Relaxed crystal structures

LaAgOTe (P4/nmm), relaxed in r2SCAN:
{"group": "P4/nmm", "origin": 2, "cell": {"a": 4.236, "c": 9.986}, "sites": [["La", "2c", 0.25, 0.25, 0.1162], ["Ag", "2b", 0.75, 0.25, 0.5], ["Te", "2c", 0.25, 0.25, 0.698], ["O", "2a", 0.75, 0.25, 0]]}

YAgOTe (P4/nmm), relaxed in r2SCAN:
{"group": "P4/nmm", "origin": 2, "cell": {"a": 4.04, "c": 10.012}, "sites": [["Y", "2c", 0.25, 0.25, 0.1046], ["Ag", "2b", 0.75, 0.25, 0.5], ["Te", "2c", 0.25, 0.25, 0.7098], ["O", "2a", 0.75, 0.25, 0]]}

YAgPoO (P4/nmm), relaxed in r2SCAN:
{"group": "P4/nmm", "origin": 2, "cell": {"a": 4.074, "c": 10.336}, "sites": [["Y", "2c", 0.25, 0.25, 0.0997], ["Ag", "2b", 0.75, 0.25, 0.5], ["Po", "2c", 0.25, 0.25, 0.7127], ["O", "2a", 0.75, 0.25, 0]]}

LaAgPoO (P4/nmm), relaxed in r2SCAN:
{"group": "P4/nmm", "origin": 2, "cell": {"a": 4.272, "c": 10.309}, "sites": [["La", "2c", 0.25, 0.25, 0.1109], ["Ag", "2b", 0.75, 0.25, 0.5], ["Po", "2c", 0.25, 0.25, 0.7016], ["O", "2a", 0.75, 0.25, 0]]}

HfAgAsO (P4/nmm), relaxed in r2SCAN:
{"group": "P4/nmm", "origin": 2, "cell": {"a": 3.678, "c": 9.305}, "sites": [["Hf", "2c", 0.25, 0.25, 0.1288], ["Ag", "2b", 0.75, 0.25, 0.5], ["As", "2c", 0.25, 0.25, 0.7275], ["O", "2a", 0.75, 0.25, 0]]}

ThAgAsO (P4/nmm), relaxed in r2SCANh:
{"group": "P4/nmm", "origin": 2, "cell": {"a": 4.019, "c": 9.065}, "sites": [["Th", "2c", 0.25, 0.25, 0.1473], ["Ag", "2b", 0.75, 0.25, 0.5], ["As", "2c", 0.25, 0.25, 0.7061], ["O", "2a", 0.75, 0.25, 0]]}

ThAgAsO (I4/mmm), relaxed in r2SCAN:
{"group": "I4/mmm", "cell": {"a": 4.015, "c": 18.373}, "sites": [["Th", "4e", 0, 0, 0.3228], ["Ag", "4c", 0, 0.5, 0], ["As", "4e", 0, 0, 0.1044], ["O", "4d", 0, 0.5, 0.25]]}
